Relaxed structures from a DFT study of one Re atom on free-standing monolayer 1H-MoS2 with two neighbouring empty S columns

They can include metastable forms and reference structures, such as a clean host or a free molecule. Learned potentials proposed many of the starting structures, and made any amorphous part.

A slab (Mo27ReS50, net moment 3 μB), relaxed in r2SCAN+rVV10:
78
Lattice="14.2758 8.2421 0 -14.2758 8.2421 0 0 0 17" pbc="T T F"
S 11.813 6.828 6.677
S 8.718 6.894 6.941
S -3.987 12.336 6.93
S -0.741 12.381 6.912
S -5.552 4.132 7.009
S -2.327 4.056 7.023
S 0.733 4.084 6.996
S 3.921 4.067 7.038
S 7.108 4.112 6.999
S -10.44 6.891 7.039
S -7.187 6.882 7.022
S -3.976 6.852 7.012
S -0.803 6.865 7.021
S 2.372 6.857 7.017
S 5.541 6.863 7.005
S -8.822 9.621 7.049
S -5.591 9.608 7.005
S -2.381 9.613 6.986
S 0.808 9.617 7.01
S 3.963 9.631 7.016
S 7.161 9.637 6.997
S 10.453 9.694 6.975
S 2.332 12.418 7.017
S 5.519 12.385 7.03
S 2.176 1.297 7.087
Mo -0.414 15.435 7.816
Mo 10.367 7.839 8.431
Mo -2.351 13.289 8.408
Mo 8.744 5.056 8.506
Mo 7.162 7.789 8.534
Mo -3.973 10.545 8.529
Mo -0.79 10.545 8.537
Mo 8.774 10.539 8.543
Mo 0.755 13.33 8.539
Mo -2.204 2.266 8.571
Mo 3.868 2.266 8.619
Mo -7.151 5.045 8.57
Mo -3.952 5.014 8.565
Mo -0.797 5.03 8.585
Mo 2.354 5.02 8.574
Mo 5.534 5.03 8.565
Mo -8.787 7.789 8.59
Mo -5.571 7.781 8.566
Mo -2.393 7.792 8.561
Mo 0.787 7.788 8.569
Mo 3.966 7.789 8.566
Mo -7.173 10.532 8.568
Mo 2.374 10.55 8.581
Mo 5.561 10.538 8.565
Mo 3.914 13.306 8.59
Mo 0.664 2.348 8.654
Mo -11.974 7.756 8.692
Re 0.04 0.164 9.725
S -1.999 15.318 9.719
S 8.821 6.902 10.041
S -3.912 12.427 10.037
S -2.351 4.04 10.124
S -5.545 4.109 10.11
S 3.939 4.114 10.133
S 7.161 4.144 10.094
S -7.162 6.876 10.126
S -3.972 6.857 10.116
S -0.811 6.888 10.126
S 2.377 6.87 10.122
S 5.575 6.875 10.106
S -8.774 9.622 10.137
S -5.557 9.632 10.104
S -2.387 9.645 10.095
S 0.781 9.633 10.112
S 3.972 9.624 10.123
S 7.183 9.614 10.097
S 10.441 9.595 10.06
S -0.801 12.427 10.066
S 2.33 12.412 10.147
S 5.538 12.369 10.123
S 0.762 4.132 10.17
S -10.368 6.865 10.176
S 2.149 1.304 10.323

A slab (Mo27ReS50, net moment 1 μB), relaxed in r2SCAN+rVV10:
78
Lattice="14.2758 8.2421 0 -14.2758 8.2421 0 0 0 17" pbc="T T F"
S 2.508 12.311 6.844
S 8.764 6.891 6.942
S 12.024 7.007 6.884
S 4.009 9.556 6.934
S 7.168 9.616 6.944
S 10.382 9.685 6.936
S 2.127 1.244 7.026
S 0.732 4.021 6.989
S -2.356 4.085 6.966
S 3.925 4.057 6.984
S -5.548 4.154 6.972
S -0.811 6.848 6.983
S 2.365 6.812 6.961
S 5.567 6.828 6.953
S -7.181 6.895 6.996
S -3.971 6.887 6.988
S -8.797 9.594 7.005
S -5.542 9.64 6.997
S -2.355 9.641 6.991
S 0.787 9.589 6.95
S -7.119 12.352 6.977
S -3.887 12.422 6.992
S -0.745 12.416 6.96
S 5.574 12.37 6.971
S -10.485 6.875 7.056
Mo 13.349 8.299 8.361
Mo 0.971 13.162 8.442
Mo 3.866 2.241 8.547
Mo -2.307 2.274 8.517
Mo -7.138 5.049 8.535
Mo -3.962 5.042 8.533
Mo -0.809 5.006 8.543
Mo 2.352 4.989 8.531
Mo 5.548 5.006 8.518
Mo 8.769 5.07 8.517
Mo 3.976 7.739 8.502
Mo -5.562 7.801 8.546
Mo -2.377 7.8 8.543
Mo 0.793 7.759 8.517
Mo 7.164 7.78 8.5
Mo 10.364 7.856 8.47
Mo -7.158 10.53 8.538
Mo 2.42 10.477 8.467
Mo 5.575 10.509 8.503
Mo -3.93 10.578 8.544
Mo -0.747 10.56 8.525
Mo 8.742 10.556 8.51
Mo 3.96 13.232 8.53
Mo -2.294 13.39 8.536
Mo 0.619 2.243 8.56
Mo -8.795 7.771 8.556
Mo -12.081 7.731 8.69
Re 0.184 14.941 9.805
S 8.782 6.914 10.046
S 3.988 9.572 10.049
S -5.547 4.131 10.081
S -2.362 4.064 10.096
S 0.738 4.053 10.108
S 3.941 4.083 10.077
S 7.158 4.134 10.072
S -10.413 6.838 10.138
S 2.38 6.834 10.07
S 5.57 6.846 10.058
S -7.169 6.881 10.096
S -3.967 6.877 10.095
S -0.792 6.861 10.086
S 12.063 7.112 10.054
S -8.785 9.611 10.088
S -5.545 9.647 10.09
S 0.829 9.6 10.052
S 7.163 9.608 10.061
S -2.341 9.654 10.09
S 10.374 9.657 10.061
S 2.422 12.283 10.064
S 5.568 12.335 10.078
S -3.898 12.444 10.076
S -0.694 12.5 10.11
S 2.195 1.341 10.157

A slab (Mo27ReS50, net moment 3 μB), relaxed in r2SCAN+rVV10:
78
Lattice="14.2758 8.2421 0 -14.2758 8.2421 0 0 0 17" pbc="T T F"
S -12.452 9.293 6.835
S -2.281 15.153 6.834
S -5.561 4.114 6.92
S -2.344 4.098 6.863
S 0.763 4.069 6.91
S 3.924 4.063 6.947
S 2.391 6.82 6.937
S -7.186 6.869 6.944
S -3.981 6.86 6.911
S -0.793 6.877 6.905
S 5.577 6.85 6.931
S 8.802 6.888 6.93
S -5.566 9.618 6.926
S -2.377 9.62 6.913
S 0.815 9.598 6.926
S 3.988 9.594 6.934
S 7.179 9.61 6.924
S 10.435 9.623 6.902
S -7.121 12.362 6.927
S -3.901 12.394 6.94
S -0.751 12.384 6.925
S 2.372 12.38 6.928
S -10.426 6.862 6.991
S -8.817 9.592 6.954
S 5.524 12.361 6.961
Mo 13.879 8.313 7.362
Mo -2.171 2.327 8.379
Mo 3.859 2.256 8.502
Mo 0.533 2.354 8.465
Mo -7.145 5.029 8.494
Mo -3.956 5.015 8.456
Mo -0.8 5.034 8.457
Mo 2.356 4.983 8.501
Mo 5.551 5.011 8.476
Mo -8.781 7.777 8.511
Mo -5.566 7.778 8.476
Mo -2.387 7.781 8.462
Mo 0.799 7.761 8.475
Mo 3.982 7.756 8.487
Mo 7.189 7.778 8.476
Mo 10.446 7.816 8.452
Mo -7.166 10.524 8.474
Mo -3.955 10.54 8.475
Mo -0.78 10.51 8.477
Mo 2.394 10.51 8.482
Mo 5.576 10.51 8.493
Mo 8.788 10.528 8.462
Mo 0.766 13.25 8.511
Mo -5.505 13.29 8.476
Mo -2.294 13.305 8.512
Mo 3.922 13.27 8.526
Mo -11.962 7.728 8.632
Re -0.124 15.424 9.274
S 2.167 1.367 10.032
S -2.333 4.048 10.002
S -5.524 4.102 10.023
S 3.95 4.071 10.039
S -3.967 6.846 10.018
S 2.38 6.834 10.039
S 5.587 6.846 10.03
S -7.151 6.868 10.044
S -0.805 6.865 10.019
S 8.821 6.9 10.007
S -8.79 9.63 10.035
S -5.563 9.619 10.024
S -2.38 9.605 10.028
S 0.806 9.587 10.03
S 3.984 9.589 10.043
S 7.206 9.606 10.031
S 10.516 9.65 9.968
S -7.12 12.361 10.022
S -3.925 12.374 10.034
S 0.692 4.081 10.092
S -10.36 6.85 10.129
S -0.765 12.33 10.088
S 5.553 12.342 10.052
S 2.331 12.354 10.068
S -2.281 15.134 10.166

A slab (Mo27ReS50, net moment 3 μB), relaxed in r2SCAN+rVV10:
78
Lattice="14.2758 8.2421 0 -14.2758 8.2421 0 0 0 17" pbc="T T F"
S 2.006 1.239 6.779
S -5.537 4.087 6.946
S -2.318 4.075 6.927
S -7.214 6.847 6.937
S -3.982 6.828 6.945
S -8.812 9.595 6.934
S -5.575 9.58 6.939
S 7.205 9.599 6.942
S 10.501 9.566 6.914
S -7.114 12.351 6.941
S 0.817 4.129 6.972
S 3.947 4.107 6.96
S -10.528 6.884 6.972
S -0.783 6.864 6.961
S 2.413 6.853 6.971
S 5.608 6.858 6.953
S 8.87 6.864 6.964
S -2.382 9.577 6.951
S 0.817 9.578 6.964
S 3.989 9.604 6.953
S -3.927 12.329 6.959
S -0.781 12.31 6.953
S 2.305 12.372 6.964
S 5.506 12.362 6.954
S -2.048 15.076 6.998
Mo -0.437 0.827 7.155
Mo -2.196 2.276 8.439
Mo 3.864 2.267 8.479
Mo -7.162 5.015 8.489
Mo -3.947 4.993 8.498
Mo -0.773 5.035 8.516
Mo 2.402 5.037 8.545
Mo 5.573 5.014 8.495
Mo -5.596 7.746 8.488
Mo -12.186 7.83 8.483
Mo -8.838 7.771 8.481
Mo -2.397 7.755 8.505
Mo 0.815 7.763 8.523
Mo 4.012 7.776 8.512
Mo 7.226 7.768 8.493
Mo 10.52 7.767 8.502
Mo -7.173 10.503 8.478
Mo -3.977 10.49 8.505
Mo -0.787 10.464 8.52
Mo 2.39 10.506 8.517
Mo 5.581 10.518 8.498
Mo 8.818 10.494 8.484
Mo -5.5 13.253 8.503
Mo 0.684 13.252 8.536
Mo 3.874 13.284 8.505
Mo 0.752 2.391 8.554
Mo -2.352 13.198 8.562
Re -0.496 15.393 8.707
S -5.539 4.081 10.034
S -3.996 6.824 10.047
S -10.523 6.899 10.02
S -7.219 6.852 10.033
S 5.622 6.851 10.048
S 8.855 6.875 10.028
S -8.809 9.603 10.017
S -5.597 9.573 10.041
S 7.215 9.602 10.039
S 10.519 9.606 10.019
S -7.121 12.333 10.041
S 5.518 12.364 10.039
S 2.239 1.317 10.081
S -2.311 4.064 10.059
S 3.98 4.068 10.055
S -0.799 6.863 10.066
S 2.424 6.872 10.083
S -2.398 9.568 10.071
S 0.817 9.58 10.076
S 4.007 9.609 10.066
S -3.973 12.301 10.085
S -0.776 12.282 10.124
S 2.32 12.373 10.082
S 0.761 4.169 10.154
S -2.201 15.036 10.221

A slab (Mo27S50), relaxed in r2SCAN+rVV10:
77
Lattice="14.2758 8.2421 0 -14.2758 8.2421 0 0 0 17" pbc="T T F"
S 0.726 4.024 6.94
S -10.397 6.817 6.943
S 12.192 7.09 6.943
S -13.148 8.822 6.875
S 3.917 4.005 7.025
S -5.539 4.129 6.992
S -2.362 4.094 6.978
S 2.388 6.804 6.998
S 5.592 6.838 6.994
S -7.173 6.89 6.999
S -3.968 6.894 6.982
S -0.794 6.879 6.981
S 8.853 6.918 7.001
S -8.823 9.613 7.02
S 0.814 9.61 6.988
S 3.996 9.58 6.99
S 7.202 9.602 6.991
S -5.543 9.653 6.989
S -2.342 9.668 6.977
S 10.449 9.668 6.983
S 5.588 12.33 6.986
S -7.104 12.375 6.993
S 2.414 12.372 6.961
S -3.856 12.45 6.989
S -0.64 12.492 7.009
Mo -2.269 2.309 8.547
Mo 0.433 2.287 8.502
Mo 2.344 4.945 8.544
Mo -7.131 5.037 8.547
Mo -0.809 5.029 8.532
Mo 5.554 4.999 8.537
Mo -3.961 5.055 8.54
Mo -12.058 7.358 8.489
Mo 3.991 7.742 8.541
Mo -8.793 7.795 8.548
Mo -5.557 7.811 8.537
Mo -2.373 7.82 8.531
Mo 0.802 7.769 8.538
Mo 7.21 7.777 8.542
Mo 10.501 7.867 8.536
Mo 13.65 8.197 8.455
Mo -7.154 10.539 8.536
Mo 2.406 10.506 8.542
Mo 5.596 10.5 8.544
Mo 8.787 10.54 8.549
Mo -3.917 10.59 8.528
Mo -0.742 10.577 8.538
Mo 3.995 13.232 8.543
Mo -5.472 13.318 8.532
Mo -2.217 13.415 8.512
Mo -10.426 10.438 8.586
Mo 1.003 13.377 8.552
S -12.308 9.343 9.908
S -2.037 15.3 10.034
S 0.709 4.027 10.112
S 3.929 4.027 10.092
S -5.532 4.133 10.097
S -2.361 4.102 10.102
S -10.416 6.822 10.107
S 2.382 6.809 10.083
S 5.594 6.835 10.089
S -7.166 6.892 10.086
S -3.963 6.9 10.09
S -0.798 6.877 10.086
S 8.861 6.911 10.072
S -8.795 9.613 10.1
S 0.811 9.611 10.089
S 3.994 9.578 10.096
S 7.201 9.599 10.1
S -5.535 9.66 10.08
S -2.346 9.668 10.086
S 10.457 9.655 10.117
S 5.586 12.332 10.105
S -7.099 12.376 10.079
S 2.41 12.36 10.125
S -3.84 12.453 10.057
S -0.663 12.488 10.087
